Relaxed structures: P63/mmc Nb2GaC(0001) on Fd-3m LuIr2(111)

3 cells of Nb2GaC(0001) on 1 of LuIr2(111), with [01-10] along [10-1]; the film is strained by −3.0% and −3.0% in the plane and +2.5% along its normal. The learned potential PET-MAD placed the film on the substrate, for up to three pairs of terminations. DFT then relaxed up to 6 Å on each side of the interface, with the rest of the substrate held and the rest of the film rigid, and the same atoms of each slab alone.

The interface (6 C, 6 Ga, 12 Ir, 6 Lu and 12 Nb atoms), relaxed in r2SCAN+rVV10:
42
Lattice="5.2542 0 0 -2.6271 4.5503 0 0 0 38.4" pbc="T T F"
Lu 2.626 1.516 6.751
Ir 2.627 4.546 7.077
Lu 0.004 3.032 7.839
Ir 1.3 0.749 9.302
Ir 3.959 0.743 9.301
Ir 2.638 3.048 9.295
Lu 0.001 3.032 10.982
Ir 2.628 1.517 11.426
Lu 0 0 11.981
Ir 2.628 0.017 13.587
Ir 1.323 2.273 13.597
Ir 3.931 2.285 13.582
Lu -0.008 0.013 15.178
Ir -0.007 3.047 15.7
Lu 2.618 1.531 16.393
Ir 0.17 1.518 17.839
Ir -1.417 3.659 17.835
Ir 1.229 3.964 17.846
Nb 2.598 1.521 19.894
Nb -0.025 3.036 20.047
Nb 5.237 0.004 20.1
C 1.749 0.029 21.293
C 4.327 1.524 21.285
C 1.743 3.012 21.287
Nb 3.475 0.006 22.547
Nb 0.86 1.523 22.552
Nb 3.483 3.029 22.553
Ga 5.237 0.008 24.773
Ga 2.61 1.525 24.773
Ga -0.017 3.042 24.773
Nb 3.484 0.007 26.974
Nb 0.857 1.524 26.974
Nb 3.484 3.041 26.974
C 1.731 0.007 28.251
C 4.358 1.524 28.251
C 1.731 3.041 28.251
Nb 5.236 0.008 29.508
Nb 2.609 1.524 29.508
Nb -0.018 3.041 29.508
Ga 3.496 0.008 31.687
Ga 0.868 1.525 31.687
Ga 3.496 3.042 31.687

The strained slab of P63/mmc Nb2GaC(0001) alone (6 C, 6 Ga and 12 Nb atoms), relaxed in r2SCAN+rVV10:
24
Lattice="5.2542 0 0 -2.6271 4.5503 0 0 0 25.6" pbc="T T F"
Nb 2.612 1.513 6.973
Nb -0.015 3.03 6.973
Nb 2.612 4.546 6.973
C 1.741 0.004 8.183
C 4.368 1.52 8.183
C 1.741 3.037 8.183
Nb 3.495 0.008 9.467
Nb 0.868 1.525 9.467
Nb 3.495 3.042 9.467
Ga -0.005 0.013 11.689
Ga 2.622 1.53 11.689
Ga -0.005 3.046 11.689
Nb 3.496 0.012 13.89
Nb 0.869 1.529 13.89
Nb -1.758 3.046 13.89
C 1.743 0.012 15.167
C 4.37 1.529 15.167
C 1.743 3.046 15.167
Nb -0.006 0.013 16.423
Nb 2.621 1.529 16.423
Nb -0.006 3.046 16.423
Ga 3.508 0.013 18.602
Ga 0.881 1.53 18.602
Ga -1.747 3.047 18.602
